Relaxed structures from a DFT study of amorphous Ru50Ti50

They can include metastable forms and reference structures, such as a clean host or a free molecule. Learned potentials proposed many of the starting structures, and made any amorphous part.

A host's cell (Ru50Ti50), relaxed in r2SCAN with forces of up to 0.16 eV/Å left:
100
Lattice="11.3565 0.0498 0.2454 0.0495 11.5677 -0.1355 0.2455 -0.1358 11.492" pbc="T T T"
Ti 3.354 9.988 0.124
Ti 2.39 7.25 0.238
Ru 1.936 0.892 0.425
Ru 0.943 9.884 0.466
Ti 7.472 3.866 0.578
Ti 0.488 3.054 0.844
Ti 7.207 6.727 0.949
Ru 5.23 2.795 1.026
Ru 11.401 7.278 1.319
Ru 4.72 7.562 1.337
Ti 4.69 0.472 1.383
Ti 7.515 0.987 1.414
Ru 3.02 4.962 1.414
Ti 6.971 9.614 1.399
Ru 9.51 2.426 1.783
Ru 9.798 5.074 1.845
Ru 9.372 10.857 1.83
Ru 9.022 7.975 2.078
Ti 0.182 0.662 2.319
Ti 2.743 2.486 2.257
Ru 5.723 5.048 2.448
Ti 0.912 5.373 2.578
Ru 2.26 8.293 2.576
Ru 2.407 11.044 2.626
Ti 11.277 9.236 2.98
Ti 4.438 9.666 3.093
Ti 7.847 5.693 3.423
Ru 6.589 11.025 3.398
Ru 0.274 2.88 3.492
Ti 3.756 6.379 3.484
Ru 6.406 8.043 3.451
Ti 6.842 2.76 3.582
Ru 4.531 1.479 3.663
Ru 8.691 1.104 3.958
Ti 8.562 9.469 4.024
Ru 2.759 3.966 4.232
Ru 9.272 3.896 4.335
Ti 10.142 6.842 4.316
Ru 10.874 11.233 4.41
Ru 1.324 6.794 4.644
Ti 1.919 1.093 4.715
Ti 1.81 9.672 4.875
Ru 5.527 4.495 5.001
Ru 3.871 8.195 5.169
Ru 4.215 11.132 5.284
Ti 0.212 4.649 5.407
Ti 5.878 6.724 5.487
Ti 6.721 0.615 5.811
Ti 10.187 1.801 5.806
Ru 10.868 8.892 5.824
Ti 4.353 2.499 5.863
Ti 6.021 9.493 5.913
Ru 8.247 7.858 6.018
Ru 7.542 2.892 6.141
Ti 8.34 5.276 6.231
Ti 3.214 5.218 6.255
Ru 1.39 2.733 6.528
Ti 9.3 10.721 6.52
Ru 0.639 11.394 6.651
Ti 1.898 7.356 7.073
Ru 10.771 6.62 7.183
Ru 2.929 9.839 7.207
Ru 9.924 3.737 7.419
Ti 5.718 4.558 7.493
Ti 2.784 0.851 7.585
Ru 4.48 7.577 7.703
Ru 5.595 1.612 7.842
Ru 8.454 1.06 7.875
Ru 0.491 9.064 8.014
Ti 6.836 7.41 8.084
Ru 7.251 10.086 8.11
Ru 3.457 3.297 8.291
Ti 0.978 4.486 8.349
Ti 9.467 8.545 8.525
Ti 10.971 1.697 8.59
Ti 4.767 10.493 8.573
Ti 7.811 3.256 8.797
Ti 9.313 5.733 8.886
Ru 10.269 10.957 9.045
Ti 3.515 5.775 9.16
Ti 0.572 7.07 9.639
Ru 2.751 8.474 9.596
Ti 1.667 10.894 9.561
Ru 1.41 2.235 9.733
Ru 5.517 3.425 9.873
Ru 7.115 5.587 9.979
Ru 3.963 0.973 10.083
Ti 6.426 1.18 10.278
Ti 5.334 7.903 10.423
Ru 7.957 8.225 10.449
Ti 8.368 10.692 10.443
Ru 8.885 1.678 10.566
Ti 10.26 3.74 10.694
Ti 3.192 3.343 10.912
Ru 5.95 10.35 10.868
Ru 0.993 5.009 11.028
Ru 9.736 6.392 11.125
Ti 10.389 9.043 11.413
Ti 10.815 0.513 11.481
Ti 5.218 5.282 11.525

A host's cell (Ru50Ti50), relaxed in r2SCAN with forces of up to 0.17 eV/Å left:
100
Lattice="11.1398 0.6372 0.0832 0.635 11.9164 0.3744 0.082 0.363 11.4654" pbc="T T T"
Ru 10.811 2.991 0.643
Ru 6.179 5.021 0.551
Ti 11.705 12.339 0.718
Ti 2.283 1.647 0.761
Ru 5.27 9.656 0.871
Ru 1.897 4.186 1.137
Ru 4.377 2.874 1.541
Ti 10.512 5.56 1.459
Ru 2.864 10.713 1.684
Ti 5.356 12.104 1.726
Ti 1.528 6.7 1.825
Ru 10.026 8.292 1.82
Ru 9.719 11.279 1.843
Ru 8.441 4.319 1.871
Ru 3.917 5.734 2.02
Ru 6.934 1.037 2.176
Ti 7.968 6.803 2.217
Ti 9.31 2.036 2.337
Ti 3.562 8.337 2.598
Ti 7.589 10.118 2.609
Ru 5.903 7.659 2.806
Ti 0.547 9.454 2.85
Ti 6.033 4.194 2.92
Ti 0.73 2.706 2.977
Ru 3 0.924 3.171
Ru 0.909 11.971 3.198
Ru 5.116 10.276 3.478
Ti 3.326 3.47 3.724
Ru 1.339 5.163 3.772
Ti 5.422 1.392 4.161
Ti 9.506 4.681 4.201
Ti 10.486 7.411 4.164
Ti 2.682 10.514 4.203
Ru 7.682 2.911 4.311
Ru 7.24 5.71 4.493
Ru 1.787 7.976 4.542
Ru 9.707 9.744 4.464
Ti 4.381 6.071 4.608
Ti 9.004 12.227 4.607
Ru 10.423 2.339 4.764
Ti 7.269 8.275 4.879
Ru 7.031 10.986 5.065
Ti 1.958 1.039 5.422
Ti 4.442 8.653 5.39
Ru 4.498 11.302 5.845
Ti 0.57 3.514 5.883
Ti 11.346 11.66 5.875
Ti 5.99 3.817 5.986
Ru 2.842 4.611 6.013
Ru 4.088 2.228 6.23
Ru 0.405 5.945 6.27
Ru 6.938 1.345 6.563
Ti 8.96 2.656 6.679
Ru 5.915 6.834 6.681
Ru 8.934 7.751 6.733
Ru 2.164 10.108 6.675
Ti 11.351 8.957 6.843
Ti 8.706 10.263 6.757
Ru 2.865 7.261 6.862
Ti 8.294 5.454 7.05
Ru 0.41 1.186 7.234
Ru 6.302 9.392 7.231
Ti 5.947 11.833 7.735
Ti 4.208 5.288 7.896
Ru 9.906 12.083 7.918
Ti 2.272 2.799 8.054
Ti 3.996 9.544 8.1
Ru 10.339 4.376 8.222
Ru 3.505 11.978 8.373
Ti 5.085 2.511 8.547
Ru 1.731 5.389 8.499
Ru 7.501 3.489 8.676
Ti 10.346 6.81 8.812
Ti 1.024 10.763 8.9
Ti 7.599 8.002 8.994
Ti 1.865 7.845 9.127
Ti 7.372 1.061 9.221
Ru 4.976 7.592 9.185
Ru 10.365 9.265 9.185
Ru 8.023 10.491 9.191
Ti 10.199 2.144 9.391
Ti 6.292 5.425 9.72
Ru 1.531 1.32 9.995
Ru 3.48 3.614 10.13
Ti 5.847 10.29 10.068
Ru 4.437 0.977 10.332
Ti 0.834 4.034 10.346
Ti 8.944 4.567 10.549
Ru 9.965 11.569 10.628
Ti 3.239 10.942 10.77
Ti 3.37 5.919 10.886
Ru 0.507 6.66 10.957
Ru 8.754 6.996 11.129
Ti 6.227 2.881 11.32
Ru 8.536 2.023 11.383
Ru 2.973 8.459 11.45
Ti 8.519 9.444 11.485
Ti 11.609 9.879 11.536
Ti 5.678 7.715 11.62
Ru 7.5 11.773 11.765

A host's cell (Ru50Ti50), relaxed in r2SCAN with forces of up to 0.17 eV/Å left:
100
Lattice="11.6317 -0.1399 0.2207 -0.1406 11.5833 -0.0978 0.225 -0.0991 11.2363" pbc="T T T"
Ru 1.229 2.352 0.071
Ti 6.701 0.446 0.214
Ru 6.934 9.428 0.336
Ru -0.069 9.884 0.264
Ru 5.481 3.287 0.452
Ti 2.972 4.161 0.764
Ru 7.43 5.449 1.048
Ti 10.618 2.971 1.2
Ti 0.962 7.943 1.221
Ti 8.961 10.676 1.229
Ru 4.566 11.05 1.172
Ti 10.139 5.744 1.308
Ru 3.424 6.813 1.296
Ru 9.361 8.139 1.433
Ru 0.845 5.247 1.454
Ti 1.73 11.273 1.628
Ru 8.63 1.435 1.964
Ti 6.395 7.592 1.983
Ru 3.423 1.847 2.073
Ru 11.171 0.54 2.389
Ti 5.306 4.898 2.421
Ti 3.748 9.068 2.415
Ti 5.867 1.831 2.52
Ti 1.191 2.755 2.703
Ti 6.474 10.684 2.832
Ti 10.982 9.651 2.947
Ti 8.161 3.726 3.028
Ru 8.63 6.108 3.316
Ru 2.927 4.589 3.436
Ti 1.977 6.971 3.615
Ru 11.108 7.183 3.613
Ru 3.783 11.296 3.748
Ti 8.397 8.644 3.815
Ru 4.445 6.926 3.947
Ru 8.853 11.25 3.9
Ti 10.983 4.58 3.999
Ru 1.4 9.589 3.997
Ru 1.624 0.966 4.268
Ru 7.376 1.726 4.359
Ru 10.633 2.236 4.447
Ti 3.83 2.421 4.455
Ru 5.936 9.114 4.544
Ru 5.661 4.151 4.717
Ti 6.757 6.393 4.775
Ti 10.971 11.389 5.177
Ti 3.344 9.178 5.391
Ti 5.584 0.225 5.523
Ru 8.476 4.105 5.548
Ti 1.408 3.199 5.607
Ru 0.883 5.622 5.551
Ru 10.121 9.11 5.641
Ti 9.615 6.439 5.709
Ti 3.584 5.486 5.764
Ti 0.463 7.965 5.934
Ti 8.034 10.458 6.186
Ti 2.716 0.321 6.435
Ti 9.057 1.622 6.447
Ru 6.383 2.469 6.648
Ru 7.585 7.977 6.587
Ru 1.048 10.125 6.813
Ru 0.207 1.361 6.903
Ti 5.056 7.606 6.903
Ti 4.154 3.222 7.19
Ti 10.68 4.082 7.158
Ru 5.584 9.971 7.16
Ti 6.475 4.998 7.26
Ru 2.435 7.466 7.411
Ru 1.958 4.747 7.862
Ru 7.324 0.435 8.015
Ru 4.398 0.89 8.031
Ru 8.782 5.848 7.963
Ti 9.77 8.135 8.096
Ti 10.342 10.983 8.202
Ru 8.458 3.152 8.26
Ru 11.554 6.236 8.286
Ti 3.386 9.684 8.389
Ru 4.394 5.677 8.493
Ti 1.808 2.199 8.636
Ru 6.575 7.37 8.962
Ti 0.688 8.891 9.005
Ti 7.468 9.701 9.02
Ru 1.518 11.385 9.242
Ti 10.531 2.281 9.346
Ti 6.112 2.403 9.301
Ru 3.664 3.47 9.671
Ru 7.112 4.813 9.734
Ru 5.273 10.857 9.763
Ti 2.553 6.85 9.95
Ru 8.918 0.705 10.032
Ti 0.721 4.615 10.13
Ru 9.878 4.643 10.071
Ru 9.677 9.407 10.184
Ti 8.481 7.021 10.52
Ti 3.758 0.985 10.767
Ru 11.321 7.025 10.765
Ti 5.025 8.48 10.774
Ti 5.279 5.675 10.939
Ru 2.788 9.383 10.921
Ti 11.422 0.278 11.033
Ti 8.265 2.979 11.305

A host's cell (Ru50Ti50), relaxed in r2SCAN with forces of up to 0.20 eV/Å left:
100
Lattice="11.4856 0.2915 0.1881 0.3028 11.8909 -0.1552 0.1915 -0.1557 11.0966" pbc="T T T"
Ru 0.375 4.969 0.235
Ti 1.236 7.579 0.248
Ti 5.595 11.71 0.506
Ru 3.182 1.713 0.568
Ti 5.309 5.765 0.777
Ru 7.302 3.986 0.891
Ru 7.024 9.59 0.986
Ti 9.385 5.596 1.146
Ti 4.68 8.487 1.065
Ti 9.871 1.451 1.178
Ru 7.309 7.033 1.204
Ti 9.595 8.753 1.155
Ru 3.421 10.869 1.219
Ru 8.44 11.744 1.266
Ru 11.335 10.607 1.392
Ti 1.171 0.464 1.655
Ru 2.749 6.145 1.671
Ru 11.307 3.164 2.223
Ti 2.334 3.449 2.182
Ti 6.65 2.184 2.476
Ru 4.744 4.052 2.628
Ti 0.233 5.839 2.672
Ti 3.825 0.838 2.912
Ti 7.055 5.336 3.194
Ru 4.957 6.815 3.24
Ti 2.676 7.962 3.205
Ti 9.281 3.526 3.273
Ru 9.292 7.059 3.277
Ti 7.023 8.376 3.29
Ru 4.637 9.737 3.26
Ti 6.689 11.353 3.258
Ti 11.458 9.204 3.377
Ru 9.08 10.187 3.383
Ru 1.923 10.757 3.498
Ti 10.666 0.441 3.928
Ru 8.406 1.251 3.921
Ru 1.78 1.891 4.09
Ru 0.292 4.114 4.347
Ti 2.775 5.286 4.317
Ti 4.503 2.771 4.726
Ru 7.114 3.722 4.991
Ru 11.603 7.345 5.037
Ti 4.347 11.188 5.128
Ti 9.35 5.402 5.341
Ru 7.069 6.851 5.409
Ti 9.196 8.506 5.4
Ru 6.768 9.828 5.393
Ru 6.171 0.978 5.5
Ru 4.853 5.155 5.591
Ti 4.793 8.158 5.596
Ti 2.036 9.254 5.552
Ru 11.194 10.286 5.6
Ti 8.614 11.408 5.744
Ti 1.347 0.21 5.782
Ru 2.564 6.879 6.25
Ti 11.128 2.971 6.351
Ti 2.342 3.149 6.352
Ti 8.293 2.556 6.632
Ti 0.437 5.355 6.625
Ru 10.253 0.806 6.664
Ru 3.665 1.163 6.937
Ti 7.078 5.253 7.439
Ru 9.308 6.883 7.392
Ti 11.326 8.319 7.427
Ti 6.023 11.237 7.399
Ti 5.493 2.708 7.514
Ru 3.2 10.532 7.469
Ti 7.2 8.383 7.714
Ru 5.106 7.027 7.758
Ru 9.332 9.871 7.788
Ti 3.549 5.102 7.861
Ti 0.57 10.677 7.929
Ru 9.657 4.32 8.039
Ru 1.121 1.276 8.138
Ru 7.871 0.532 8.272
Ti 2.58 8.273 8.282
Ti 0.658 3.753 8.684
Ru 1.404 6.177 8.891
Ru 3.305 2.797 9.038
Ti 10.128 1.692 9.116
Ru 7.465 3.2 9.168
Ru 5.375 0.967 9.512
Ru 5.409 4.949 9.516
Ti 4.852 9.597 9.487
Ru 7.157 10.412 9.633
Ti 2.838 0.12 9.689
Ti 10.576 6.465 9.668
Ru 8.1 5.666 9.846
Ru 11.529 9.111 9.857
Ru 6.299 7.644 10.051
Ru 8.793 8.257 10.102
Ru 3.736 7.101 10.173
Ti 9.679 10.853 10.162
Ru 0.559 11.6 10.197
Ru 2.436 9.67 10.465
Ru 9.843 3.554 10.625
Ti 7.678 1.284 10.716
Ti 2.904 4.653 10.653
Ti 0.948 2.234 10.768
Ti 5.303 2.907 11.002
